Relaxed structures from a DFT study of these cases:
- a 2-atom Al cluster on bare GaN(10-10)
- a single Al adatom on bare GaN(10-10)
- a 3-atom Al cluster on bare GaN(10-10)
- a 4-atom Al cluster on bare GaN(10-10)
- a 5-atom Al cluster on bare GaN(10-10)
- a 6-atom Al cluster on bare GaN(10-10)

They can include metastable forms and reference structures, such as a clean host or a free molecule. Learned potentials proposed many of the starting structures, and made any amorphous part.

A slab (Al4Ga48N48), relaxed in r2SCAN+rVV10 with the first 48 atoms held:
100
Lattice="10.8451 0 0 -4.9375 9.0948 0 0 0 27.6" pbc="T T F"
N 8.517 0.959 2
N 0.464 2.475 2
N 3.256 3.991 2
N 6.048 5.507 2
N -2.005 7.022 2
N 0.787 8.538 2
Ga 1.319 0.9 2.248
Ga 4.111 2.416 2.248
Ga 6.903 3.932 2.248
Ga -1.15 5.448 2.248
Ga 1.642 6.964 2.248
Ga 4.434 8.479 2.248
Ga 6.825 0.746 2.797
Ga -1.228 2.262 2.797
Ga 1.564 3.778 2.797
Ga 4.356 5.293 2.797
Ga -3.697 6.809 2.797
Ga -0.904 8.325 2.797
N 3.105 0.939 2.882
N 5.898 2.455 2.882
N -2.156 3.97 2.882
N 0.637 5.486 2.882
N 3.429 7.002 2.882
N -4.624 8.518 2.882
N 7.118 0.207 4.729
N -0.935 1.723 4.729
N 1.857 3.238 4.729
N 4.649 4.754 4.729
N -3.404 6.27 4.729
N -0.612 7.786 4.729
Ga -0.011 0.02 4.779
Ga 2.781 1.536 4.779
Ga 5.573 3.052 4.779
Ga -2.48 4.567 4.779
Ga 0.312 6.083 4.779
Ga 3.105 7.599 4.779
N 1.699 0.199 5.649
Ga 8.215 1.514 5.622
N 4.491 1.715 5.649
Ga 0.162 3.03 5.622
N 7.284 3.231 5.649
Ga 2.955 4.546 5.622
N -0.77 4.747 5.649
Ga 5.747 6.062 5.622
N 2.023 6.263 5.649
Ga -2.306 7.578 5.622
N 4.815 7.778 5.649
Ga 0.486 9.093 5.622
Ga 1.393 0.754 7.511
N 8.514 0.95 7.472
Ga 4.191 2.279 7.502
N 0.456 2.471 7.484
Ga 6.969 3.794 7.487
N 3.265 3.999 7.48
Ga -1.077 5.32 7.487
N 6.051 5.508 7.478
Ga 1.727 6.831 7.505
N -2.016 7.023 7.486
Ga 4.508 8.33 7.51
N 0.793 8.545 7.492
Ga 1.556 3.799 8.333
Ga -0.925 8.362 8.344
Ga 6.839 0.771 8.399
N 3.095 0.973 8.402
Ga 9.593 2.247 8.375
N 5.9 2.477 8.392
N -2.156 3.977 8.377
Ga 4.354 5.348 8.389
N 0.614 5.504 8.401
Ga 7.103 6.845 8.391
N 3.403 7.036 8.411
N 6.198 8.552 8.401
N 9.869 1.688 10.249
N 1.87 3.218 10.243
Ga 8.355 4.553 10.172
N 4.652 4.741 10.224
N -3.382 6.247 10.242
N 7.15 0.205 10.277
Ga 2.81 1.502 10.331
Ga 5.551 3.034 10.252
Ga 0.375 6.1 10.265
N -0.598 7.768 10.258
Ga 5.884 9.042 10.343
Ga 3.156 7.571 10.363
Ga 5.367 0.148 10.882
Ga 0.122 3.049 10.875
Ga 2.896 4.697 10.865
Ga -2.404 7.728 10.874
N 1.688 0.216 11.119
N 4.507 1.729 11.134
N 7.26 3.285 11.139
N -0.743 4.738 11.128
N 4.836 7.731 11.138
N 2.011 6.26 11.154
Ga 8.189 1.498 11.304
Ga 5.695 6.09 11.336
Al 6.961 4.349 12.691
Al -1.113 4.706 12.931
Al 8.73 2.309 13.6
Al -2.338 4.408 15.049

A slab (Al4Ga48N48), relaxed in PBEsol with the first 48 atoms held:
100
Lattice="10.8451 0 0 -4.9375 9.0948 0 0 0 27.6" pbc="T T F"
N 8.517 0.959 2
N 0.464 2.475 2
N 3.256 3.991 2
N 6.048 5.507 2
N -2.005 7.022 2
N 0.787 8.538 2
Ga 1.319 0.9 2.248
Ga 4.111 2.416 2.248
Ga 6.903 3.932 2.248
Ga -1.15 5.448 2.248
Ga 1.642 6.964 2.248
Ga 4.434 8.479 2.248
Ga 6.825 0.746 2.797
Ga -1.228 2.262 2.797
Ga 1.564 3.778 2.797
Ga 4.356 5.293 2.797
Ga -3.697 6.809 2.797
Ga -0.904 8.325 2.797
N 3.105 0.939 2.882
N 5.898 2.455 2.882
N -2.156 3.97 2.882
N 0.637 5.486 2.882
N 3.429 7.002 2.882
N -4.624 8.518 2.882
N 7.118 0.207 4.729
N -0.935 1.723 4.729
N 1.857 3.238 4.729
N 4.649 4.754 4.729
N -3.404 6.27 4.729
N -0.612 7.786 4.729
Ga -0.011 0.02 4.779
Ga 2.781 1.536 4.779
Ga 5.573 3.052 4.779
Ga -2.48 4.567 4.779
Ga 0.312 6.083 4.779
Ga 3.105 7.599 4.779
N 1.699 0.199 5.649
Ga 8.215 1.514 5.622
N 4.491 1.715 5.649
Ga 0.162 3.03 5.622
N 7.284 3.231 5.649
Ga 2.955 4.546 5.622
N -0.77 4.747 5.649
Ga 5.747 6.062 5.622
N 2.023 6.263 5.649
Ga -2.306 7.578 5.622
N 4.815 7.778 5.649
Ga 0.486 9.093 5.622
Ga 1.389 0.783 7.479
N 8.502 0.967 7.485
Ga 4.188 2.288 7.495
N 0.465 2.491 7.485
Ga 6.977 3.777 7.526
N 3.238 3.986 7.48
Ga -1.061 5.301 7.526
N 6.035 5.493 7.483
Ga 1.707 6.829 7.495
N -1.986 7.026 7.483
Ga 4.494 8.357 7.479
N 0.801 8.551 7.48
Ga -3.692 6.801 8.329
Ga 6.8 0.788 8.428
N 3.099 0.946 8.386
Ga -1.251 2.304 8.393
N 5.849 2.483 8.449
Ga 1.542 3.821 8.428
N -2.176 4.008 8.415
Ga 4.327 5.277 8.388
N 0.639 5.542 8.449
N 3.426 7.012 8.386
Ga -0.875 8.341 8.388
N -4.624 8.517 8.363
Ga -0.017 0.032 10.166
Ga 2.784 1.541 10.188
N -0.93 1.714 10.214
Ga 3.099 7.599 10.187
N 7.08 0.196 10.26
N 1.887 3.265 10.259
N 4.635 4.737 10.265
N -3.373 6.214 10.256
N -0.59 7.789 10.265
Ga 5.602 3.01 10.369
Ga -2.417 4.453 10.374
Ga 0.331 6.036 10.369
Ga 5.696 6.147 10.85
Ga -2.35 7.667 10.85
N 1.681 0.183 11.122
N 4.839 7.785 11.121
Ga 8.192 1.54 11.194
Ga 0.154 3.063 11.199
N 7.289 3.177 11.162
N -0.727 4.712 11.163
N 4.397 1.731 11.295
N 2.06 6.35 11.294
Ga 5.368 0.021 11.373
Ga 2.965 4.605 11.371
Al 3.296 2.502 12.683
Al 2.015 7.693 12.683
Al 1.038 0.947 12.803
Al 4.549 8.736 12.804

A slab (Al4Ga48N48), relaxed in rev-vdW-DF2 with the first 48 atoms held:
100
Lattice="10.8451 0 0 -4.9375 9.0948 0 0 0 27.6" pbc="T T F"
N 8.517 0.959 2
N 0.464 2.475 2
N 3.256 3.991 2
N 6.048 5.507 2
N -2.005 7.022 2
N 0.787 8.538 2
Ga 1.319 0.9 2.248
Ga 4.111 2.416 2.248
Ga 6.903 3.932 2.248
Ga -1.15 5.448 2.248
Ga 1.642 6.964 2.248
Ga 4.434 8.479 2.248
Ga 6.825 0.746 2.797
Ga -1.228 2.262 2.797
Ga 1.564 3.778 2.797
Ga 4.356 5.293 2.797
Ga -3.697 6.809 2.797
Ga -0.904 8.325 2.797
N 3.105 0.939 2.882
N 5.898 2.455 2.882
N -2.156 3.97 2.882
N 0.637 5.486 2.882
N 3.429 7.002 2.882
N -4.624 8.518 2.882
N 7.118 0.207 4.729
N -0.935 1.723 4.729
N 1.857 3.238 4.729
N 4.649 4.754 4.729
N -3.404 6.27 4.729
N -0.612 7.786 4.729
Ga -0.011 0.02 4.779
Ga 2.781 1.536 4.779
Ga 5.573 3.052 4.779
Ga -2.48 4.567 4.779
Ga 0.312 6.083 4.779
Ga 3.105 7.599 4.779
N 1.699 0.199 5.649
Ga 8.215 1.514 5.622
N 4.491 1.715 5.649
Ga 0.162 3.03 5.622
N 7.284 3.231 5.649
Ga 2.955 4.546 5.622
N -0.77 4.747 5.649
Ga 5.747 6.062 5.622
N 2.023 6.263 5.649
Ga -2.306 7.578 5.622
N 4.815 7.778 5.649
Ga 0.486 9.093 5.622
Ga 1.391 0.78 7.497
N 8.502 0.968 7.501
Ga 4.19 2.284 7.513
N 0.464 2.492 7.501
Ga 6.98 3.774 7.544
N 3.238 3.986 7.495
Ga -1.06 5.297 7.544
N 6.035 5.493 7.497
Ga 1.71 6.825 7.514
N -1.986 7.026 7.497
Ga 4.496 8.353 7.497
N 0.801 8.551 7.495
N 3.098 0.946 8.425
Ga -1.248 2.298 8.429
Ga 4.33 5.274 8.421
Ga -3.691 6.798 8.36
N 3.427 7.012 8.424
Ga -0.874 8.336 8.422
N -4.624 8.518 8.4
Ga 6.804 0.782 8.465
N 5.851 2.482 8.483
Ga 1.545 3.815 8.465
N -2.175 4.007 8.454
N 0.638 5.54 8.482
Ga -0.014 0.026 10.216
Ga 2.788 1.538 10.239
Ga 3.099 7.594 10.239
N 7.082 0.197 10.311
N -0.93 1.714 10.265
N 1.885 3.263 10.311
N 4.631 4.734 10.309
N -3.375 6.217 10.297
N -0.586 7.79 10.31
Ga 5.603 3.005 10.417
Ga -2.418 4.454 10.427
Ga 0.336 6.033 10.417
Ga 5.7 6.135 10.931
Ga -2.342 7.657 10.931
N 1.68 0.183 11.2
N 7.283 3.186 11.242
N -0.731 4.723 11.242
N 4.839 7.785 11.199
Ga 8.194 1.54 11.271
Ga 0.154 3.062 11.276
N 4.397 1.729 11.363
Ga 2.97 4.595 11.449
N 2.062 6.349 11.363
Ga 5.374 0.012 11.451
Al 3.331 2.491 12.781
Al 2.005 7.658 12.781
Al 1.054 0.933 12.896
Al 4.552 8.714 12.897

A slab (Al4Ga48N48), relaxed in PBEsol with the first 48 atoms held:
100
Lattice="10.8451 0 0 -4.9375 9.0948 0 0 0 27.6" pbc="T T F"
N 8.517 0.959 2
N 0.464 2.475 2
N 3.256 3.991 2
N 6.048 5.507 2
N -2.005 7.022 2
N 0.787 8.538 2
Ga 1.319 0.9 2.248
Ga 4.111 2.416 2.248
Ga 6.903 3.932 2.248
Ga -1.15 5.448 2.248
Ga 1.642 6.964 2.248
Ga 4.434 8.479 2.248
Ga 6.825 0.746 2.797
Ga -1.228 2.262 2.797
Ga 1.564 3.778 2.797
Ga 4.356 5.293 2.797
Ga -3.697 6.809 2.797
Ga -0.904 8.325 2.797
N 3.105 0.939 2.882
N 5.898 2.455 2.882
N -2.156 3.97 2.882
N 0.637 5.486 2.882
N 3.429 7.002 2.882
N -4.624 8.518 2.882
N 7.118 0.207 4.729
N -0.935 1.723 4.729
N 1.857 3.238 4.729
N 4.649 4.754 4.729
N -3.404 6.27 4.729
N -0.612 7.786 4.729
Ga -0.011 0.02 4.779
Ga 2.781 1.536 4.779
Ga 5.573 3.052 4.779
Ga -2.48 4.567 4.779
Ga 0.312 6.083 4.779
Ga 3.105 7.599 4.779
N 1.699 0.199 5.649
Ga 8.215 1.514 5.622
N 4.491 1.715 5.649
Ga 0.162 3.03 5.622
N 7.284 3.231 5.649
Ga 2.955 4.546 5.622
N -0.77 4.747 5.649
Ga 5.747 6.062 5.622
N 2.023 6.263 5.649
Ga -2.306 7.578 5.622
N 4.815 7.778 5.649
Ga 0.486 9.093 5.622
Ga 1.393 0.755 7.514
N 8.515 0.952 7.477
Ga 4.19 2.28 7.506
N 0.455 2.472 7.487
Ga 6.969 3.795 7.491
N 3.264 4 7.485
Ga -1.077 5.319 7.491
N 6.051 5.509 7.483
Ga 1.727 6.832 7.507
N -2.017 7.024 7.489
Ga 4.508 8.331 7.514
N 0.792 8.546 7.495
Ga 1.554 3.797 8.344
Ga 6.839 0.771 8.406
N 3.094 0.974 8.41
Ga 9.596 2.248 8.387
N 5.899 2.478 8.4
N -2.157 3.976 8.386
Ga 4.354 5.347 8.397
N 0.615 5.504 8.405
Ga 7.104 6.845 8.4
N 3.403 7.037 8.42
Ga -0.925 8.362 8.351
N 6.198 8.553 8.411
Ga 8.354 4.551 10.186
N 4.654 4.742 10.238
N 7.152 0.203 10.285
Ga 2.81 1.501 10.341
N 9.87 1.685 10.263
Ga 5.551 3.033 10.263
N 1.868 3.215 10.257
Ga 0.379 6.101 10.269
N -3.386 6.246 10.256
N -0.598 7.768 10.266
Ga 3.156 7.569 10.372
Ga 5.886 9.041 10.354
Ga 5.364 0.153 10.885
Ga 0.12 3.049 10.903
Ga 2.891 4.7 10.87
Ga -2.404 7.727 10.885
N 1.688 0.217 11.138
N -0.742 4.746 11.13
N 4.504 1.734 11.155
N 7.261 3.277 11.155
N 2.01 6.264 11.174
N 4.832 7.738 11.164
Ga 8.19 1.494 11.315
Ga 5.693 6.094 11.342
Al 6.964 4.361 12.703
Al -1.123 4.729 12.938
Al 8.736 2.327 13.599
Al -2.344 4.427 15.07

A slab (Al4Ga48N48), relaxed in rev-vdW-DF2 with the first 48 atoms held:
100
Lattice="10.8451 0 0 -4.9375 9.0948 0 0 0 27.6" pbc="T T F"
N 8.517 0.959 2
N 0.464 2.475 2
N 3.256 3.991 2
N 6.048 5.507 2
N -2.005 7.022 2
N 0.787 8.538 2
Ga 1.319 0.9 2.248
Ga 4.111 2.416 2.248
Ga 6.903 3.932 2.248
Ga -1.15 5.448 2.248
Ga 1.642 6.964 2.248
Ga 4.434 8.479 2.248
Ga 6.825 0.746 2.797
Ga -1.228 2.262 2.797
Ga 1.564 3.778 2.797
Ga 4.356 5.293 2.797
Ga -3.697 6.809 2.797
Ga -0.904 8.325 2.797
N 3.105 0.939 2.882
N 5.898 2.455 2.882
N -2.156 3.97 2.882
N 0.637 5.486 2.882
N 3.429 7.002 2.882
N -4.624 8.518 2.882
N 7.118 0.207 4.729
N -0.935 1.723 4.729
N 1.857 3.238 4.729
N 4.649 4.754 4.729
N -3.404 6.27 4.729
N -0.612 7.786 4.729
Ga -0.011 0.02 4.779
Ga 2.781 1.536 4.779
Ga 5.573 3.052 4.779
Ga -2.48 4.567 4.779
Ga 0.312 6.083 4.779
Ga 3.105 7.599 4.779
N 1.699 0.199 5.649
Ga 8.215 1.514 5.622
N 4.491 1.715 5.649
Ga 0.162 3.03 5.622
N 7.284 3.231 5.649
Ga 2.955 4.546 5.622
N -0.77 4.747 5.649
Ga 5.747 6.062 5.622
N 2.023 6.263 5.649
Ga -2.306 7.578 5.622
N 4.815 7.778 5.649
Ga 0.486 9.093 5.622
Ga 1.395 0.751 7.532
N 8.514 0.953 7.492
Ga 4.192 2.276 7.524
N 0.455 2.472 7.501
Ga 6.971 3.791 7.509
N 3.265 4.001 7.499
Ga -1.075 5.316 7.51
N 6.051 5.509 7.498
Ga 1.728 6.828 7.527
N -2.018 7.024 7.504
Ga 4.51 8.327 7.532
N 0.792 8.547 7.509
Ga 6.841 0.766 8.441
N 3.095 0.974 8.449
Ga 9.598 2.244 8.421
N 5.899 2.478 8.438
Ga 1.557 3.794 8.374
N -2.157 3.977 8.423
Ga 4.356 5.341 8.433
N 0.614 5.505 8.444
Ga 7.107 6.839 8.435
Ga -0.922 8.357 8.384
N 6.198 8.552 8.448
N 3.402 7.036 8.459
Ga 8.356 4.543 10.238
N 7.152 0.203 10.332
N 9.868 1.684 10.31
Ga 5.56 3.03 10.315
N 1.872 3.216 10.296
N 4.66 4.745 10.287
Ga 0.376 6.091 10.325
N 7.454 6.243 10.306
N -0.599 7.766 10.312
Ga 2.814 1.499 10.395
Ga 3.156 7.566 10.426
Ga 5.885 9.038 10.404
Ga 5.369 0.144 10.971
Ga 0.128 3.038 10.975
Ga 2.899 4.691 10.954
Ga -2.403 7.72 10.965
N 1.685 0.221 11.216
N 4.505 1.738 11.234
N 7.265 3.275 11.23
N -0.747 4.74 11.214
N 4.829 7.742 11.241
N 2.006 6.263 11.252
Ga 8.197 1.478 11.396
Ga 5.693 6.091 11.431
Al 6.961 4.339 12.792
Al -1.109 4.733 13.032
Al 8.768 2.298 13.698
Al -2.327 4.41 15.188

A slab (Al5Ga48N48, net moment 1 μB), relaxed in r2SCAN+rVV10 with the first 48 atoms held:
101
Lattice="10.8451 0 0 -4.9375 9.0948 0 0 0 27.6" pbc="T T F"
N 8.517 0.959 2
N 0.464 2.475 2
N 3.256 3.991 2
N 6.048 5.507 2
N -2.005 7.022 2
N 0.787 8.538 2
Ga 1.319 0.9 2.248
Ga 4.111 2.416 2.248
Ga 6.903 3.932 2.248
Ga -1.15 5.448 2.248
Ga 1.642 6.964 2.248
Ga 4.434 8.479 2.248
Ga 6.825 0.746 2.797
Ga -1.228 2.262 2.797
Ga 1.564 3.778 2.797
Ga 4.356 5.293 2.797
Ga -3.697 6.809 2.797
Ga -0.904 8.325 2.797
N 3.105 0.939 2.882
N 5.898 2.455 2.882
N -2.156 3.97 2.882
N 0.637 5.486 2.882
N 3.429 7.002 2.882
N -4.624 8.518 2.882
N 7.118 0.207 4.729
N -0.935 1.723 4.729
N 1.857 3.238 4.729
N 4.649 4.754 4.729
N -3.404 6.27 4.729
N -0.612 7.786 4.729
Ga -0.011 0.02 4.779
Ga 2.781 1.536 4.779
Ga 5.573 3.052 4.779
Ga -2.48 4.567 4.779
Ga 0.312 6.083 4.779
Ga 3.105 7.599 4.779
N 1.699 0.199 5.649
Ga 8.215 1.514 5.622
N 4.491 1.715 5.649
Ga 0.162 3.03 5.622
N 7.284 3.231 5.649
Ga 2.955 4.546 5.622
N -0.77 4.747 5.649
Ga 5.747 6.062 5.622
N 2.023 6.263 5.649
Ga -2.306 7.578 5.622
N 4.815 7.778 5.649
Ga 0.486 9.093 5.622
Ga 1.391 0.768 7.484
N 8.528 0.966 7.473
Ga 4.18 2.294 7.483
N 0.456 2.474 7.478
Ga 6.974 3.803 7.484
N 3.247 4.005 7.486
Ga -1.076 5.314 7.498
N 6.052 5.512 7.471
Ga 1.719 6.823 7.528
N -2.017 7.016 7.469
Ga 4.505 8.342 7.495
N 0.785 8.539 7.484
Ga 6.842 0.765 8.367
N 3.103 0.958 8.382
Ga 9.608 2.274 8.418
N 5.885 2.469 8.382
Ga 1.528 3.801 8.377
N 8.676 3.985 8.392
Ga 4.362 5.34 8.385
N 0.601 5.508 8.434
Ga 7.142 6.816 8.423
N 3.428 7.047 8.432
Ga -0.933 8.314 8.371
N -4.628 8.535 8.379
N 7.143 0.214 10.233
Ga 2.783 1.506 10.209
N 9.911 1.712 10.246
Ga 5.593 3.059 10.207
N 1.846 3.224 10.248
Ga 8.333 4.534 10.211
N 4.662 4.762 10.226
N 7.437 6.274 10.236
N -0.633 7.759 10.238
Ga -4.89 9.081 10.201
Ga 0.315 6.052 10.344
Ga 3.145 7.584 10.342
Ga 5.385 0.061 10.821
Ga 2.889 4.692 10.877
N 1.741 0.202 11.143
N 4.504 1.7 11.147
N 2.022 6.273 11.14
Ga 0.128 3.02 11.248
N 7.245 3.217 11.168
Ga 8.192 1.518 11.334
N -0.831 4.735 11.27
N 4.862 7.836 11.27
Ga 5.793 6.05 11.403
Ga -2.3 7.543 11.355
Al 9.726 0.041 12.676
Al 1.45 1.095 12.809
Al 6.644 4.051 12.824
Al -1.864 5.429 12.761
Al 4.2 2.342 12.912

A slab (Al5Ga48N48, net moment 1 μB), relaxed in r2SCAN+rVV10 with the first 48 atoms held:
101
Lattice="10.8451 0 0 -4.9375 9.0948 0 0 0 27.6" pbc="T T F"
N 8.517 0.959 2
N 0.464 2.475 2
N 3.256 3.991 2
N 6.048 5.507 2
N -2.005 7.022 2
N 0.787 8.538 2
Ga 1.319 0.9 2.248
Ga 4.111 2.416 2.248
Ga 6.903 3.932 2.248
Ga -1.15 5.448 2.248
Ga 1.642 6.964 2.248
Ga 4.434 8.479 2.248
Ga 6.825 0.746 2.797
Ga -1.228 2.262 2.797
Ga 1.564 3.778 2.797
Ga 4.356 5.293 2.797
Ga -3.697 6.809 2.797
Ga -0.904 8.325 2.797
N 3.105 0.939 2.882
N 5.898 2.455 2.882
N -2.156 3.97 2.882
N 0.637 5.486 2.882
N 3.429 7.002 2.882
N -4.624 8.518 2.882
N 7.118 0.207 4.729
N -0.935 1.723 4.729
N 1.857 3.238 4.729
N 4.649 4.754 4.729
N -3.404 6.27 4.729
N -0.612 7.786 4.729
Ga -0.011 0.02 4.779
Ga 2.781 1.536 4.779
Ga 5.573 3.052 4.779
Ga -2.48 4.567 4.779
Ga 0.312 6.083 4.779
Ga 3.105 7.599 4.779
N 1.699 0.199 5.649
Ga 8.215 1.514 5.622
N 4.491 1.715 5.649
Ga 0.162 3.03 5.622
N 7.284 3.231 5.649
Ga 2.955 4.546 5.622
N -0.77 4.747 5.649
Ga 5.747 6.062 5.622
N 2.023 6.263 5.649
Ga -2.306 7.578 5.622
N 4.815 7.778 5.649
Ga 0.486 9.093 5.622
Ga 1.389 0.77 7.482
N 8.529 0.966 7.469
Ga 4.178 2.294 7.481
N 0.458 2.475 7.473
Ga 6.975 3.8 7.483
N 3.249 4.006 7.484
Ga -1.076 5.312 7.497
N 6.054 5.512 7.478
Ga 1.717 6.821 7.527
N -2.017 7.016 7.473
Ga 4.505 8.344 7.495
N 0.787 8.541 7.484
Ga 6.85 0.765 8.371
N 3.102 0.958 8.378
Ga -1.23 2.271 8.426
N 5.885 2.468 8.383
Ga 1.524 3.8 8.387
N 8.675 3.982 8.387
Ga 4.356 5.338 8.377
N 0.597 5.51 8.434
Ga -3.702 6.823 8.419
N 3.428 7.045 8.433
Ga -0.93 8.321 8.366
N -4.63 8.535 8.387
Ga 0.028 0.029 10.201
N 7.148 0.213 10.238
Ga 2.764 1.524 10.198
N -0.937 1.732 10.242
Ga 5.596 3.033 10.209
N 1.847 3.235 10.229
Ga 8.358 4.494 10.21
N 4.671 4.755 10.241
N -3.392 6.259 10.247
N -0.629 7.763 10.233
Ga 0.308 6.037 10.345
Ga 3.13 7.582 10.339
Ga 5.391 0.062 10.819
Ga 2.877 4.681 10.884
N 1.726 0.22 11.137
N 4.496 1.694 11.144
N 2.018 6.269 11.141
N 7.248 3.198 11.174
N -0.846 4.74 11.285
Ga 5.777 6.084 11.258
Ga -2.298 7.61 11.319
N 4.859 7.82 11.263
Ga 8.238 1.492 11.362
Ga 0.158 2.98 11.41
Al -1.9 5.522 12.671
Al 4.835 9.058 12.748
Al 1.373 1.13 12.817
Al 6.602 3.994 12.795
Al 4.098 2.277 12.905

A slab (Al5Ga48N48, net moment 1 μB), relaxed in r2SCAN+rVV10 with the first 48 atoms held:
101
Lattice="10.8451 0 0 -4.9375 9.0948 0 0 0 27.6" pbc="T T F"
N 8.517 0.959 2
N 0.464 2.475 2
N 3.256 3.991 2
N 6.048 5.507 2
N -2.005 7.022 2
N 0.787 8.538 2
Ga 1.319 0.9 2.248
Ga 4.111 2.416 2.248
Ga 6.903 3.932 2.248
Ga -1.15 5.448 2.248
Ga 1.642 6.964 2.248
Ga 4.434 8.479 2.248
Ga 6.825 0.746 2.797
Ga -1.228 2.262 2.797
Ga 1.564 3.778 2.797
Ga 4.356 5.293 2.797
Ga -3.697 6.809 2.797
Ga -0.904 8.325 2.797
N 3.105 0.939 2.882
N 5.898 2.455 2.882
N -2.156 3.97 2.882
N 0.637 5.486 2.882
N 3.429 7.002 2.882
N -4.624 8.518 2.882
N 7.118 0.207 4.729
N -0.935 1.723 4.729
N 1.857 3.238 4.729
N 4.649 4.754 4.729
N -3.404 6.27 4.729
N -0.612 7.786 4.729
Ga -0.011 0.02 4.779
Ga 2.781 1.536 4.779
Ga 5.573 3.052 4.779
Ga -2.48 4.567 4.779
Ga 0.312 6.083 4.779
Ga 3.105 7.599 4.779
N 1.699 0.199 5.649
Ga 8.215 1.514 5.622
N 4.491 1.715 5.649
Ga 0.162 3.03 5.622
N 7.284 3.231 5.649
Ga 2.955 4.546 5.622
N -0.77 4.747 5.649
Ga 5.747 6.062 5.622
N 2.023 6.263 5.649
Ga -2.306 7.578 5.622
N 4.815 7.778 5.649
Ga 0.486 9.093 5.622
Ga 1.381 0.751 7.493
N 8.518 0.966 7.485
Ga 4.184 2.291 7.477
N 0.463 2.471 7.476
Ga 6.982 3.809 7.487
N 3.253 4.001 7.482
Ga -1.094 5.319 7.486
N 6.055 5.521 7.483
Ga 1.721 6.83 7.499
N -2.017 7.025 7.472
Ga 4.515 8.345 7.521
N 0.782 8.532 7.466
Ga 6.804 0.737 8.372
N 3.098 0.956 8.36
Ga -1.217 2.278 8.399
N 5.895 2.47 8.371
Ga 1.542 3.779 8.376
N 8.68 3.986 8.405
Ga 4.36 5.341 8.378
N 0.621 5.494 8.393
Ga -3.71 6.851 8.435
N 3.4 7.029 8.425
Ga -0.915 8.33 8.391
N -4.633 8.565 8.434
N 7.117 0.188 10.239
Ga 2.831 1.473 10.179
Ga 5.557 3.026 10.187
N 1.851 3.208 10.245
Ga -2.486 4.598 10.234
N 4.641 4.744 10.235
Ga 0.25 6.053 10.201
N -3.397 6.297 10.245
N -0.611 7.793 10.205
N -0.918 1.719 10.269
Ga 3.188 7.602 10.33
Ga 5.907 9.05 10.354
Ga 8.158 1.612 10.865
Ga 2.876 4.66 10.863
N 4.521 1.693 11.093
N 1.736 0.243 11.242
N 7.259 3.241 11.155
N -0.801 4.726 11.2
N 1.975 6.277 11.219
N 4.843 7.745 11.178
Ga 5.769 6.097 11.331
Ga -2.273 7.569 11.338
Ga 0.507 9.03 11.303
Ga 0.141 3.006 11.381
Al 1.721 1.481 12.684
Al 6.578 4.071 12.769
Al -1.309 5.668 12.802
Al 1.034 6.948 12.768
Al 4.408 2.177 12.913

A slab (Al5Ga48N48, net moment 1 μB), relaxed in r2SCAN+rVV10 with the first 48 atoms held:
101
Lattice="10.8451 0 0 -4.9375 9.0948 0 0 0 27.6" pbc="T T F"
N 8.517 0.959 2
N 0.464 2.475 2
N 3.256 3.991 2
N 6.048 5.507 2
N -2.005 7.022 2
N 0.787 8.538 2
Ga 1.319 0.9 2.248
Ga 4.111 2.416 2.248
Ga 6.903 3.932 2.248
Ga -1.15 5.448 2.248
Ga 1.642 6.964 2.248
Ga 4.434 8.479 2.248
Ga 6.825 0.746 2.797
Ga -1.228 2.262 2.797
Ga 1.564 3.778 2.797
Ga 4.356 5.293 2.797
Ga -3.697 6.809 2.797
Ga -0.904 8.325 2.797
N 3.105 0.939 2.882
N 5.898 2.455 2.882
N -2.156 3.97 2.882
N 0.637 5.486 2.882
N 3.429 7.002 2.882
N -4.624 8.518 2.882
N 7.118 0.207 4.729
N -0.935 1.723 4.729
N 1.857 3.238 4.729
N 4.649 4.754 4.729
N -3.404 6.27 4.729
N -0.612 7.786 4.729
Ga -0.011 0.02 4.779
Ga 2.781 1.536 4.779
Ga 5.573 3.052 4.779
Ga -2.48 4.567 4.779
Ga 0.312 6.083 4.779
Ga 3.105 7.599 4.779
N 1.699 0.199 5.649
Ga 8.215 1.514 5.622
N 4.491 1.715 5.649
Ga 0.162 3.03 5.622
N 7.284 3.231 5.649
Ga 2.955 4.546 5.622
N -0.77 4.747 5.649
Ga 5.747 6.062 5.622
N 2.023 6.263 5.649
Ga -2.306 7.578 5.622
N 4.815 7.778 5.649
Ga 0.486 9.093 5.622
Ga 1.384 0.755 7.517
N 8.518 0.965 7.47
Ga 4.167 2.273 7.483
N 0.455 2.482 7.495
Ga 6.997 3.81 7.49
N 3.246 3.983 7.464
Ga -1.062 5.315 7.544
N 6.06 5.513 7.474
Ga 1.679 6.821 7.468
N -1.996 7.034 7.524
Ga 4.528 8.361 7.472
N 0.778 8.54 7.471
N 5.885 2.48 8.345
N 3.421 6.999 8.263
Ga 6.804 0.778 8.357
N 3.099 0.95 8.396
Ga 9.588 2.271 8.397
Ga 1.556 3.829 8.387
N 8.672 3.994 8.44
Ga 4.347 5.295 8.354
Ga 7.125 6.828 8.401
Ga -0.874 8.35 8.441
N 6.187 8.535 8.441
N 0.639 5.549 8.478
Ga 3.066 7.583 10.007
N 7.101 0.191 10.153
Ga 2.739 1.505 10.244
Ga 5.573 3.039 10.155
N 1.855 3.242 10.225
N 4.65 4.729 10.166
N 9.901 1.682 10.281
Ga -2.437 4.552 10.341
N 7.437 6.251 10.309
N -0.525 7.819 10.381
Ga 5.89 9.063 10.365
Ga 0.395 6.086 10.45
Ga 0.093 3.154 10.88
Ga -2.344 7.715 10.921
N 1.692 0.192 11.134
N 4.443 1.778 11.114
N 7.272 3.192 11.124
Ga 5.677 6.047 11.121
N 4.689 7.714 11.114
Ga 8.226 1.409 11.211
N -0.744 4.748 11.177
N 2.206 6.306 11.238
Ga 5.494 0.127 11.343
Ga 2.996 4.497 11.286
Al 3.397 7.232 12.466
Al 4.011 2.706 12.738
Al 6.749 2.792 12.854
Al 7.399 0.274 13.474
Al 5.204 1.133 14.348
